Relaxed point defects in Ca3Si2As4 (P21/c)

Each is one defect in a periodic cell, named by the atoms that it adds and removes. Nearby atoms may have rearranged, and its site needn't be the most stable one. Unless it was free, the lattice is the bulk crystal's, which may come from another functional.

Ca in place of one Si atom (As48Ca37Si23, charge +1, atomic moments summing to 0.5 μB), relaxed in r2SCAN:
108
Lattice="-9.8957 0 6.6795 2.0565 0 13.2883 0 17.6821 0" pbc="T T T"
As -0.544 5.352 1.514
As -0.65 1.22 1.634
As -0.672 10.028 1.724
As -0.752 14.189 1.877
Si -2.425 4.598 2.789
Ca -3.11 1.081 3.34
Ca -3.132 9.906 3.398
Ca -3.394 14.515 3.448
Ca 0.417 16.619 3.389
Si -3.473 6.546 3.502
Si -0.053 13.117 3.925
As -1.864 3.494 4.835
As -5.236 5.538 4.794
As -1.943 7.63 4.912
As -2.1 16.608 4.946
As -5.614 1.151 5.015
As -5.678 9.909 4.979
As -2.055 12.251 5.103
As -6.009 14.446 5.15
Si -3.728 4.259 6.109
Ca -0.503 5.573 6.536
Ca -0.69 9.678 6.526
Si -7.753 15.43 6.501
Ca -0.792 1.007 6.566
Ca -8.093 1.098 6.627
Ca -7.79 5.602 6.585
Ca -4.361 7.766 6.608
Ca -8.195 9.881 6.633
Ca -5.003 12.164 6.649
Ca -0.805 14.854 6.728
Ca -4.454 16.665 6.658
Si -4.793 2.314 6.844
Si -8.8 13.465 7.219
Si -2.074 12.262 7.465
As 0.744 3.33 8.112
As -3.273 1.201 8.243
As -6.538 3.338 8.15
As -3.16 5.385 8.153
As 0.487 7.732 8.31
As -6.8 7.8 8.311
As -3.129 10.269 8.304
As -6.954 16.604 8.332
As -3.314 14.088 8.435
As -7.306 12.132 8.494
As 0.055 12.109 8.464
As 0.365 16.734 8.457
Si -5.028 4.621 9.44
Si -9.053 11.115 9.804
Ca -1.825 3.248 9.865
Ca -9.116 3.263 9.924
Ca -1.996 7.736 9.884
Ca -9.348 7.751 9.888
Ca -5.67 1.061 10.006
Ca -5.733 9.984 10.023
Si -1.616 11.196 9.985
Ca -2.122 16.695 9.979
Si -6.053 6.585 10.15
Ca -5.989 14.397 10.055
Ca 1.292 14.533 10.063
Si 1.228 6.537 10.165
Si -2.761 13.136 10.592
As -0.559 5.536 11.434
As -7.82 5.569 11.446
As -4.467 3.509 11.482
As -4.495 7.726 11.488
As -8.19 9.911 11.602
As -8.156 1.108 11.674
As -0.875 1.113 11.673
As -0.946 9.88 11.703
As -4.583 16.483 11.665
As -4.614 12.317 11.811
As -8.387 14.341 11.779
As -1.274 14.423 11.859
Si 0.949 4.253 12.749
Si -6.345 4.255 12.759
Si -3.082 15.432 13.109
Ca -3.418 1.086 13.214
Ca -3.139 5.616 13.18
Ca 0.347 7.745 13.347
Ca -6.905 7.798 13.298
Ca -3.477 9.907 13.316
Ca -7.264 12.113 13.349
Ca -0.026 12.119 13.434
Ca -7.117 16.606 13.402
Ca 0.238 16.644 13.414
Si -7.39 2.306 13.505
Si -0.1 2.309 13.502
Si -4.088 13.463 13.858
As -1.878 3.353 14.748
As -5.776 5.372 14.803
As -5.859 1.224 14.896
As -2.322 16.618 14.937
As -2.181 7.758 14.96
As -5.885 10.054 15.024
As -5.983 14.203 15.112
As -2.595 12.186 15.182
Si -7.64 4.596 16.092
Si -4.373 11.155 16.437
Ca -4.453 3.276 16.515
Ca -4.72 7.762 16.534
Ca -4.826 16.683 16.595
Ca -8.254 1.098 16.701
Ca -8.319 9.894 16.722
Si -5.437 13.107 17.162
As -7.064 3.519 18.159
As -7.165 7.64 18.25
As -7.313 12.357 18.445
As -7.206 16.523 18.397

Ca in place of one As atom (As47Ca37Si24, charge +1), loosely relaxed in r2SCAN:
108
Lattice="-9.8957 0 6.6795 2.0565 0 13.2883 0 17.6821 0" pbc="T T T"
As -0.555 5.344 1.521
As -0.657 1.224 1.611
As -0.629 10.052 1.762
As -0.71 14.216 1.804
Si -2.392 4.525 2.819
Ca -3.061 1.02 3.342
Ca 0.463 16.671 3.276
Ca -3.398 14.413 3.391
Ca -3.092 9.931 3.462
Si -3.377 6.461 3.623
Si -0.119 13.127 3.839
As -5.207 5.505 4.824
As -1.851 3.436 4.877
As -5.536 1.122 5.028
As -1.899 7.649 4.989
As -5.666 9.935 4.97
As -1.93 16.452 5.016
As -1.961 12.313 5.117
As -5.947 14.389 5.193
Si -3.723 4.22 6.155
Si -0.38 15.401 6.424
Ca -7.851 5.454 6.484
Si -7.708 15.423 6.473
Ca -0.792 1.046 6.566
Ca -8.084 1.093 6.596
Ca -0.523 5.574 6.582
Ca -4.347 7.749 6.632
Ca -8.198 9.905 6.579
Ca -0.81 9.917 6.647
Ca -4.654 12.142 6.688
Ca -4.395 16.629 6.714
Si -4.77 2.281 6.89
Si -1.424 13.458 7.149
Si -8.74 13.468 7.201
As 0.728 3.312 8.108
As -6.535 3.312 8.166
As -3.171 5.37 8.188
As -6.953 7.521 8.209
As -3.238 1.196 8.28
As 0.429 7.773 8.311
As -3.298 10.076 8.328
As -3.306 14.242 8.349
As -6.934 16.639 8.297
As 0.312 16.588 8.297
As -7.196 12.164 8.493
As -0.06 12.16 8.586
Si -5.03 4.6 9.468
Ca -5.921 9.631 9.514
Si -8.967 11.192 9.781
Si -1.902 11.248 9.828
Ca -9.1 3.25 9.918
Ca -1.821 3.249 9.888
Ca -9.377 7.764 9.931
Ca -2.108 7.814 9.864
Ca -5.644 1.055 10.026
Ca 1.513 9.923 10.034
Ca -5.916 14.536 10.004
Ca -2.19 16.612 9.98
Si 1.184 6.555 10.143
Si -6.105 6.539 10.185
Ca 1.22 14.477 10.151
Si -3.05 13.2 10.476
As -0.583 5.562 11.442
As -4.474 3.505 11.518
As -7.855 5.556 11.491
As -4.592 7.822 11.515
As -0.886 1.093 11.647
As -1.092 9.974 11.636
As -7.983 10.132 11.63
As -8.147 1.1 11.676
As -4.604 16.502 11.719
Ca -4.967 11.321 11.828
As -1.402 14.337 11.825
As -8.479 14.408 11.79
Si -6.351 4.254 12.792
Si 0.908 4.251 12.751
Ca -3.404 1.042 13.243
Ca -3.144 5.596 13.189
Si -3.16 15.307 13.158
Ca -6.967 7.817 13.33
Ca 0.358 7.781 13.307
Ca -0.056 12.126 13.395
Ca -7.034 16.634 13.416
Ca 0.187 16.61 13.376
Si -7.393 2.299 13.514
Si -0.124 2.295 13.484
Ca -3.199 9.541 13.64
Ca -7.513 12.319 13.73
Si -4.385 13.393 13.798
As -1.882 3.325 14.779
As -5.79 5.381 14.83
As -5.873 1.226 14.929
As -5.834 10.104 14.902
As -2.327 16.568 14.959
As -2.067 7.614 15.074
As -2.658 12.162 15.062
As -6.047 14.339 15.281
Si -7.676 4.6 16.089
Si -4.351 11.183 16.419
Ca -4.433 3.251 16.521
Ca -4.699 7.757 16.566
Ca -8.294 1.023 16.651
Ca -4.788 16.679 16.658
Si -5.417 13.118 17.197
As -7.149 3.447 18.112
As -7.171 7.652 18.212
As -7.211 16.514 18.408
As -7.282 12.338 18.474

Ca in place of one As atom (As47Ca37Si24, charge +3), loosely relaxed in r2SCAN:
108
Lattice="-9.8957 0 6.6795 2.0565 0 13.2883 0 17.6821 0" pbc="T T T"
As -0.584 5.311 1.493
As -0.704 1.157 1.61
As -0.663 10.023 1.696
As -0.702 14.186 1.796
Si -2.435 4.538 2.793
Ca 0.49 7.736 3.23
Ca 0.46 16.657 3.279
Ca -3.021 1.099 3.444
Ca -3.077 9.881 3.441
Si -3.452 6.479 3.566
Ca -3.179 14.375 3.578
Si -0.109 13.059 3.824
As -5.253 5.511 4.806
As -1.861 3.473 4.861
As -1.952 7.607 4.949
As -5.687 9.927 4.896
As -5.558 1.097 5.004
As -1.932 12.244 5.144
As -5.96 14.397 5.125
As -1.911 16.489 5.058
Si -3.749 4.23 6.122
Si -0.375 15.371 6.429
Ca -7.84 5.565 6.537
Si -7.73 15.404 6.463
Ca -8.115 1.109 6.593
Ca -0.771 1.074 6.589
Ca -0.53 5.568 6.567
Ca -8.156 9.848 6.618
Ca -0.877 9.801 6.641
Ca -4.384 7.745 6.658
Ca -4.693 12.063 6.675
Ca -4.423 16.638 6.699
Si -4.789 2.282 6.853
Si -1.432 13.428 7.145
Si -8.73 13.425 7.194
As -6.571 3.298 8.111
As 0.719 3.291 8.118
As -3.19 5.333 8.166
As -3.264 1.19 8.255
As -6.892 7.697 8.306
As 0.449 7.753 8.302
As -3.303 9.999 8.303
As -3.352 14.206 8.303
As -6.959 16.63 8.27
As 0.336 16.553 8.296
As -7.23 12.096 8.469
As -0.079 12.154 8.604
Si -5.061 4.56 9.424
Ca -2.1 7.743 9.846
Si -9.01 11.102 9.755
Si -1.912 11.151 9.784
Ca -9.137 3.232 9.899
Ca -1.85 3.225 9.89
Ca -5.758 9.803 9.939
Ca -5.988 14.445 9.855
Ca -2.197 16.603 9.876
Ca -5.691 1.074 9.956
Ca 1.537 9.911 10.002
Si -6.124 6.495 10.145
Si 1.19 6.533 10.135
Ca 1.25 14.458 10.126
Si -3.114 13.069 10.361
As -0.583 5.521 11.424
As -4.511 3.461 11.482
As -7.88 5.51 11.451
As -4.578 7.592 11.529
As -8.216 9.952 11.62
As -1.039 9.959 11.597
As -0.943 1 11.682
As -8.155 1.081 11.658
As -1.418 14.225 11.721
As -4.661 16.402 11.654
As -8.477 14.377 11.765
Si 0.899 4.211 12.732
Si -6.372 4.24 12.765
Ca -4.46 12.74 12.915
Si -3.02 15.43 12.912
Ca -3.503 1.084 13.177
Ca -3.135 5.517 13.194
Ca -6.987 7.765 13.279
Ca 0.346 7.761 13.271
Ca -3.339 9.442 13.297
Ca -0.014 12.084 13.369
Ca -7.072 16.635 13.386
Ca 0.246 16.555 13.374
Si -7.41 2.29 13.499
Si -0.147 2.255 13.481
Ca -7.757 12.093 13.517
As -5.772 10.257 14.738
As -1.904 3.25 14.785
As -5.803 5.36 14.805
As -5.893 1.196 14.916
Si -3.59 14.427 14.946
As -2.117 7.674 15.004
As -2.356 16.455 15
As -5.932 14.284 15.138
As -2.541 12.278 15.161
Si -7.669 4.582 16.088
Si -4.347 11.197 16.38
Ca -4.465 3.257 16.528
Ca -4.71 7.767 16.486
Ca -8.318 1.05 16.666
Ca -4.912 16.774 16.726
Si -5.439 13.087 17.191
As -7.122 3.465 18.134
As -7.162 7.662 18.167
As -7.28 12.308 18.444
As -7.248 16.487 18.404

Ca in place of one As atom (As47Ca37Si24, charge -1), loosely relaxed in r2SCAN:
108
Lattice="-9.8957 0 6.6795 2.0565 0 13.2883 0 17.6821 0" pbc="T T T"
As -0.631 1.213 1.617
As -0.594 5.385 1.551
As -0.705 10.023 1.63
As -0.888 14.257 1.564
Si -2.447 4.585 2.835
Ca 0.494 7.873 3.273
Ca 0.416 16.523 3.258
Ca -3.02 0.983 3.352
Ca -3.135 9.919 3.4
Ca -3.457 14.436 3.394
Si -3.475 6.547 3.558
Si -0.443 13.309 3.697
As -1.874 3.464 4.876
As -5.236 5.52 4.877
As -5.523 1.09 5.026
As -1.957 7.655 4.959
As -2.106 12.281 5.047
As -1.86 16.371 5.018
As -5.629 9.955 5.054
As -5.972 14.369 5.18
Si -3.732 4.237 6.164
Si 0.049 15.381 6.178
Si -7.732 15.411 6.451
Ca -0.777 0.986 6.563
Ca -8.068 1.053 6.611
Ca -0.542 5.597 6.574
Ca -7.84 5.578 6.653
Ca -4.356 7.841 6.726
Ca -8.137 9.927 6.68
Ca -0.924 9.932 6.665
Ca -4.601 12.158 6.719
Ca -4.343 16.612 6.682
Si -4.774 2.284 6.878
Si -1.175 13.484 6.92
Si -8.821 13.481 7.152
As 0.711 3.317 8.126
As -6.553 3.301 8.164
As -3.194 5.378 8.2
As -2.994 14.293 8.181
As -3.246 1.196 8.265
As 0.414 7.758 8.348
As -6.924 16.519 8.347
As 0.339 16.582 8.285
As -6.875 7.789 8.375
As -3.317 10.11 8.403
As 0.048 12.116 8.477
As -7.336 12.284 8.572
Si -5.07 4.609 9.473
Si -9.267 11.256 9.748
Ca -5.358 14.429 9.732
Si -1.83 11.303 9.794
Ca -9.131 3.263 9.923
Ca -1.845 3.262 9.881
Ca -2.142 7.83 9.909
Ca -2.119 16.632 9.949
Ca -5.66 1.027 10.011
Ca -5.782 9.988 10.102
Ca 1.242 14.462 10.064
Si 1.181 6.539 10.189
Si -6.113 6.569 10.202
Ca 1.461 9.85 10.178
Si -2.79 13.371 10.394
As -4.508 3.5 11.515
As -0.604 5.534 11.46
As -7.885 5.56 11.487
Ca -7.842 13.282 11.477
As -4.604 7.663 11.611
As -1.107 9.98 11.615
As -8.156 1.113 11.654
As -0.894 1.143 11.655
As -8.383 10.169 11.658
As -4.598 16.483 11.694
As -1.2 14.444 11.809
As -5.173 12.256 11.994
Si -6.378 4.262 12.799
Si 0.913 4.268 12.786
Si -3.047 15.365 13.068
Ca -3.423 1.062 13.226
Ca -3.164 5.591 13.236
Ca 0.245 7.786 13.325
Ca -3.595 9.927 13.3
Ca -0.117 12.11 13.319
Ca 0.197 16.656 13.33
Ca -6.985 7.765 13.378
Ca -7.049 16.676 13.41
Si -7.417 2.304 13.51
Si -0.116 2.308 13.511
Si -4.186 13.423 13.773
Ca -7.208 11.71 14.019
As -1.888 3.304 14.81
As -5.872 1.246 14.928
As -5.811 5.356 14.854
As -2.345 16.591 14.941
As -2.216 7.739 15.013
As -2.655 12.146 15.109
As -6.006 14.215 15.126
As -5.841 9.753 15.278
Si -7.681 4.582 16.131
Si -4.353 11.108 16.482
Ca -8.302 1.025 16.64
Ca -4.45 3.254 16.567
Ca -4.814 16.642 16.616
Ca -4.659 7.646 16.723
Si -5.418 13.08 17.157
As -7.116 3.482 18.183
As -7.216 7.598 18.334
As -7.279 12.303 18.428
As -7.189 16.523 18.359

Ca in place of one As atom (As47Ca37Si24, charge +2, atomic moments summing to 0.4 μB), relaxed in r2SCAN:
108
Lattice="-9.8957 0 6.6795 2.0565 0 13.2883 0 17.6821 0" pbc="T T T"
As -0.577 5.321 1.495
As -0.68 1.176 1.6
As -0.654 10.014 1.696
As -0.723 14.183 1.788
Si -2.429 4.542 2.792
Ca 0.497 7.745 3.234
Ca 0.451 16.649 3.272
Ca -3.024 1.086 3.406
Ca -3.098 9.899 3.415
Ca -3.258 14.381 3.539
Si -3.45 6.48 3.564
Si -0.13 13.066 3.817
As -5.251 5.507 4.804
As -1.863 3.465 4.858
As -1.95 7.612 4.943
As -5.691 9.915 4.907
As -5.553 1.098 5.001
As -1.921 16.476 5.046
As -1.958 12.26 5.134
As -5.978 14.394 5.143
Si -3.75 4.224 6.122
Si -0.382 15.375 6.427
Ca -7.835 5.563 6.541
Si -7.738 15.399 6.476
Ca -8.106 1.103 6.586
Ca -0.784 1.063 6.582
Ca -0.531 5.567 6.559
Ca -4.385 7.754 6.647
Ca -0.881 9.817 6.632
Ca -8.153 9.853 6.619
Ca -4.7 12.066 6.668
Ca -4.43 16.628 6.692
Si -4.791 2.277 6.855
Si -1.439 13.429 7.141
Si -8.744 13.423 7.195
As -6.568 3.296 8.121
As 0.72 3.293 8.113
As -3.19 5.337 8.163
As -3.268 1.183 8.259
As -6.885 7.697 8.311
As 0.446 7.748 8.293
As -3.308 10.001 8.299
As -3.356 14.206 8.307
As -6.961 16.634 8.281
As 0.319 16.56 8.298
As -7.233 12.103 8.473
As -0.09 12.152 8.601
Si -5.058 4.563 9.429
Ca -2.102 7.746 9.843
Si -9.015 11.11 9.759
Si -1.915 11.148 9.785
Ca -9.132 3.233 9.899
Ca -1.848 3.229 9.879
Ca -5.758 9.813 9.942
Ca -5.987 14.448 9.867
Ca -2.203 16.59 9.899
Ca -5.688 1.058 9.976
Ca 1.54 9.911 9.998
Si 1.188 6.535 10.132
Ca 1.267 14.451 10.116
Si -6.113 6.502 10.153
Si -3.108 13.073 10.37
As -0.582 5.524 11.423
As -4.508 3.46 11.484
As -7.875 5.513 11.453
As -4.571 7.609 11.535
As -1.027 9.937 11.579
As -8.215 9.964 11.625
As -0.926 1.029 11.654
As -8.159 1.076 11.662
As -1.427 14.23 11.744
As -4.649 16.377 11.684
As -8.489 14.374 11.762
Si 0.902 4.217 12.734
Si -6.371 4.236 12.767
Ca -4.448 12.797 12.941
Si -3.01 15.435 12.998
Ca -3.473 1.072 13.185
Ca -3.137 5.525 13.188
Ca -6.982 7.776 13.28
Ca 0.345 7.764 13.271
Ca -3.317 9.492 13.327
Ca -0.024 12.069 13.367
Ca -7.07 16.618 13.398
Ca 0.24 16.576 13.363
Si -7.408 2.284 13.501
Si -0.141 2.26 13.476
Ca -7.744 12.106 13.543
As -1.896 3.268 14.778
As -5.803 5.359 14.805
As -5.793 10.231 14.757
As -5.886 1.192 14.914
As -2.12 7.659 15
As -2.291 16.587 14.963
As -2.529 12.133 15.083
As -6.002 14.238 15.121
Si -3.581 14.42 15.054
Si -7.671 4.582 16.087
Si -4.335 11.182 16.369
Ca -4.461 3.252 16.522
Ca -4.712 7.77 16.486
Ca -8.31 1.045 16.66
Ca -4.873 16.728 16.706
Si -5.439 13.083 17.172
As -7.12 3.469 18.132
As -7.161 7.656 18.169
As -7.274 12.298 18.447
As -7.235 16.493 18.398

Si in place of one Ca atom (As48Ca35Si25, charge +2), relaxed in r2SCAN:
108
Lattice="-9.8957 0 6.6795 2.0565 0 13.2883 0 17.6821 0" pbc="T T T"
As -0.526 5.381 1.512
As -0.643 1.208 1.608
As -0.606 10.023 1.744
As -0.746 14.154 1.857
Si -2.405 4.621 2.803
Ca 0.43 16.614 3.312
Ca -3.046 1.051 3.354
Ca -3.117 9.955 3.386
Ca -3.392 14.436 3.428
Si -3.452 6.582 3.51
Si -0.114 13.024 3.886
As -1.868 3.497 4.844
As -5.225 5.547 4.787
As -5.549 1.094 5.002
As -1.913 7.684 4.951
As -5.633 9.928 4.997
As -1.975 16.465 5.057
As -2.032 12.283 5.15
As -5.982 14.395 5.18
Si -3.746 4.241 6.111
Ca -7.802 5.594 6.53
Si -7.761 15.43 6.452
Si -0.45 15.383 6.463
Ca -8.093 1.061 6.578
Ca -0.804 1.058 6.568
Ca -0.567 5.576 6.576
Ca -4.349 7.747 6.597
Ca -8.171 9.986 6.577
Ca -4.758 12.147 6.741
Ca -4.447 16.619 6.741
Si -4.789 2.286 6.837
Ca -1.103 9.852 6.757
Si -1.52 13.44 7.192
Si -8.801 13.485 7.173
As -6.566 3.311 8.119
As 0.732 3.329 8.111
As -3.201 5.361 8.171
As -3.27 1.222 8.263
As 0.374 7.788 8.306
As -6.986 16.601 8.312
As 0.312 16.595 8.292
As -6.712 7.805 8.405
As -7.24 12.234 8.397
As -0.108 12.034 8.478
As -3.37 14.207 8.479
As -3.65 10.05 8.645
Si -5.03 4.506 9.431
Si -8.877 11.166 9.675
Ca -9.122 3.228 9.902
Ca -1.818 3.248 9.878
Ca -2.083 7.694 9.937
Ca -9.352 7.785 9.919
Si -1.86 11.153 9.915
Ca -5.672 1.033 10.005
Si -5.573 9.227 9.969
Ca 1.508 9.946 10.05
Ca 1.243 14.43 10.032
Ca -2.174 16.652 9.968
Ca -6.017 14.434 10.085
Si -6.154 6.367 10.204
Si 1.193 6.578 10.158
Si -2.83 13.158 10.567
As -7.543 9.967 11.24
As -0.567 5.547 11.446
As -4.47 3.51 11.521
As -7.913 5.51 11.51
As -4.65 7.655 11.511
As -8.161 1.088 11.673
As -0.873 1.114 11.653
As -1.041 9.888 11.66
As -4.574 16.49 11.707
As -4.667 12.362 11.832
As -1.278 14.391 11.846
As -8.565 14.348 11.885
Si -6.362 4.229 12.795
Si 0.945 4.261 12.757
Si -3.047 15.425 13.134
Ca -3.402 1.069 13.233
Ca -3.093 5.58 13.255
Ca 0.338 7.797 13.323
Ca -3.521 9.972 13.32
Ca -7.003 7.782 13.403
Ca -7.235 12.1 13.386
Ca -0.03 12.091 13.403
Ca -7.035 16.616 13.404
Ca 0.241 16.624 13.373
Si -7.404 2.277 13.517
Si -0.1 2.306 13.491
Si -4.089 13.475 13.855
As -1.855 3.342 14.783
As -5.78 5.371 14.813
As -5.87 1.217 14.92
As -2.164 7.786 14.963
As -2.283 16.622 14.969
As -5.908 10.034 15.05
As -5.985 14.2 15.127
As -2.602 12.165 15.175
Si -7.67 4.622 16.091
Ca -4.437 3.249 16.529
Si -4.372 11.142 16.451
Ca -4.7 7.787 16.553
Ca -4.798 16.637 16.606
Ca -8.28 1.061 16.659
Si -5.422 13.098 17.169
As -7.089 3.523 18.137
As -7.173 7.673 18.237
As -7.22 16.506 18.324
As -7.324 12.36 18.417

Si in place of one Ca atom (As48Ca35Si25, charge -2), loosely relaxed in r2SCAN:
108
Lattice="-9.8957 0 6.6795 2.0565 0 13.2883 0 17.6821 0" pbc="T T T"
As -0.576 5.361 1.519
As -0.646 1.181 1.619
As -0.627 10.04 1.687
As -0.692 14.197 1.766
Si -2.443 4.586 2.805
Ca -3.052 0.992 3.363
Ca -3.089 9.929 3.392
Ca -3.343 14.403 3.42
Ca 0.444 16.569 3.351
Si -3.471 6.55 3.526
Si -0.138 13.087 3.822
As -1.882 3.464 4.849
As -5.247 5.532 4.815
As -1.936 7.627 4.927
As -5.555 1.085 5.023
As -5.614 9.962 4.998
As -1.998 12.275 5.023
As -1.998 16.462 5.063
As -5.906 14.363 5.166
Si -3.749 4.246 6.128
Si -0.571 15.215 6.507
Si -7.655 15.361 6.494
Ca -8.072 1.046 6.612
Ca -0.795 0.998 6.576
Ca -7.815 5.592 6.574
Ca -0.526 5.583 6.556
Ca -0.856 9.932 6.619
Ca -4.339 7.819 6.671
Ca -8.106 9.939 6.658
Ca -4.549 12.164 6.811
Ca -4.422 16.587 6.758
Si -4.784 2.288 6.859
Si -1.651 13.235 7.227
Si -8.69 13.41 7.224
As -6.557 3.316 8.145
As 0.728 3.294 8.126
As -3.18 5.358 8.174
As -3.257 1.214 8.269
As -6.835 7.743 8.336
As 0.44 7.734 8.318
As 0.273 16.537 8.296
As -3.254 10.001 8.383
As -6.933 16.568 8.392
As 0.113 12.102 8.469
As -7.184 12.184 8.549
As -3.817 14.35 8.688
Si -5.051 4.599 9.459
Si -1.728 11.184 9.732
Si -8.973 11.152 9.76
Ca -9.131 3.247 9.911
Ca -1.829 3.248 9.889
Ca -9.376 7.79 9.906
Ca -2.088 7.795 9.908
Ca -2.233 16.571 9.942
Ca -5.661 1.073 10.008
Ca 1.544 9.938 10.025
Ca 1.285 14.394 10.037
Ca -5.723 9.95 10.052
Si -5.816 14.912 10.109
Si 1.206 6.547 10.164
Si -6.081 6.558 10.19
Si -2.887 13.106 10.456
As -4.486 3.488 11.508
As -7.856 5.531 11.475
As -0.571 5.532 11.455
As -4.558 7.638 11.599
As -8.262 9.917 11.622
As -0.998 9.962 11.61
As -8.159 1.097 11.669
As -0.876 1.082 11.651
As -4.618 16.544 11.731
As -4.705 12.35 11.79
As -1.308 14.346 11.769
As -8.632 14.401 11.874
Si -6.362 4.244 12.793
Si 0.92 4.237 12.768
Si -3.057 15.361 13.074
Ca -3.399 1.072 13.24
Ca -3.139 5.593 13.222
Ca -6.965 7.821 13.329
Ca 0.318 7.84 13.292
Ca -3.48 9.941 13.271
Ca -7.31 12.12 13.352
Ca -0.006 12.102 13.369
Ca -7.102 16.539 13.351
Ca 0.241 16.579 13.359
Si -7.395 2.28 13.519
Si -0.111 2.274 13.495
Si -4.097 13.404 13.809
As -1.884 3.295 14.786
As -5.798 5.357 14.839
As -5.884 1.176 14.923
As -2.302 16.573 14.922
As -2.171 7.747 14.97
As -5.865 10.044 15.029
As -2.571 12.16 15.142
As -5.95 14.193 15.112
Si -7.667 4.579 16.12
Si -4.334 11.135 16.43
Ca -4.458 3.237 16.543
Ca -4.696 7.808 16.56
Ca -4.78 16.6 16.61
Ca -8.296 0.98 16.654
Si -5.377 13.09 17.157
As -7.11 3.459 18.165
As -7.165 7.64 18.246
As -7.241 12.334 18.446
As -7.161 16.463 18.397

Si in place of one Ca atom (As48Ca35Si25, charge +1, atomic moments summing to 0.4 μB), loosely relaxed in r2SCAN:
108
Lattice="-9.8957 0 6.6795 2.0565 0 13.2883 0 17.6821 0" pbc="T T T"
As -0.548 5.377 1.515
As -0.649 1.205 1.607
As -0.637 10.036 1.732
As -0.745 14.178 1.831
Si -2.426 4.615 2.802
Ca -3.053 1.047 3.348
Ca 0.433 16.618 3.306
Ca -3.123 9.943 3.398
Ca -3.389 14.428 3.425
Si -3.467 6.575 3.519
Si -0.147 13.055 3.868
As -1.878 3.492 4.843
As -5.239 5.553 4.81
As -1.924 7.666 4.937
As -5.55 1.094 5.006
As -5.646 9.93 4.992
As -2.036 12.299 5.148
As -1.974 16.473 5.05
As -5.965 14.376 5.191
Si -3.751 4.246 6.118
Si -7.744 15.404 6.465
Si -0.448 15.387 6.456
Ca -8.09 1.059 6.584
Ca -0.805 1.061 6.568
Ca -7.802 5.617 6.57
Ca -0.554 5.582 6.569
Ca -4.325 7.786 6.632
Ca -0.877 9.873 6.637
Ca -8.17 9.964 6.609
Ca -4.441 16.612 6.739
Si -4.789 2.289 6.844
Ca -4.732 12.1 6.776
Si -1.501 13.437 7.189
Si -8.775 13.452 7.199
As -6.566 3.315 8.127
As 0.73 3.322 8.121
As -3.193 5.358 8.174
As -3.269 1.215 8.264
As 0.407 7.765 8.319
As -6.975 16.597 8.315
As 0.313 16.597 8.292
As -6.728 7.864 8.432
As -3.459 10.005 8.523
As -0.038 12.085 8.475
As -7.243 12.177 8.461
As -3.362 14.198 8.472
Si -5.041 4.542 9.437
Si -8.947 11.154 9.733
Si -1.809 11.125 9.83
Ca -9.129 3.237 9.903
Ca -1.827 3.249 9.884
Ca -2.083 7.737 9.908
Ca -9.372 7.789 9.919
Ca -5.67 1.039 10.005
Si -5.643 9.428 10.037
Ca 1.26 14.427 10.036
Ca -2.178 16.634 9.962
Ca 1.527 9.936 10.05
Ca -6.011 14.421 10.079
Si -6.142 6.434 10.198
Si 1.194 6.567 10.17
Si -2.816 13.104 10.538
As -7.881 9.921 11.427
As -4.478 3.513 11.516
As -7.899 5.515 11.495
As -0.576 5.544 11.451
As -4.649 7.704 11.504
As -0.875 1.103 11.649
As -1.015 9.908 11.64
As -8.161 1.093 11.673
As -4.58 16.487 11.7
As -4.675 12.325 11.804
As -1.286 14.375 11.827
As -8.569 14.362 11.864
Si -6.366 4.236 12.793
Si 0.934 4.258 12.76
Si -3.054 15.405 13.117
Ca -3.406 1.064 13.229
Ca -3.122 5.602 13.237
Ca 0.321 7.807 13.318
Ca -3.51 9.952 13.291
Ca -7.003 7.793 13.377
Ca -7.265 12.1 13.391
Ca -0.028 12.094 13.39
Ca -7.039 16.612 13.399
Ca 0.239 16.612 13.371
Si -7.402 2.282 13.52
Si -0.108 2.301 13.488
Si -4.095 13.451 13.833
As -1.872 3.337 14.774
As -5.789 5.369 14.82
As -5.87 1.212 14.923
As -2.178 7.777 14.969
As -5.899 10.038 15.04
As -2.289 16.604 14.957
As -5.973 14.201 15.123
As -2.598 12.158 15.158
Si -7.668 4.613 16.106
Si -4.366 11.139 16.441
Ca -4.443 3.256 16.538
Ca -4.71 7.787 16.556
Ca -4.791 16.625 16.612
Ca -8.276 1.055 16.665
Si -5.41 13.094 17.167
As -7.087 3.517 18.157
As -7.174 7.663 18.251
As -7.207 16.49 18.339
As -7.301 12.351 18.429
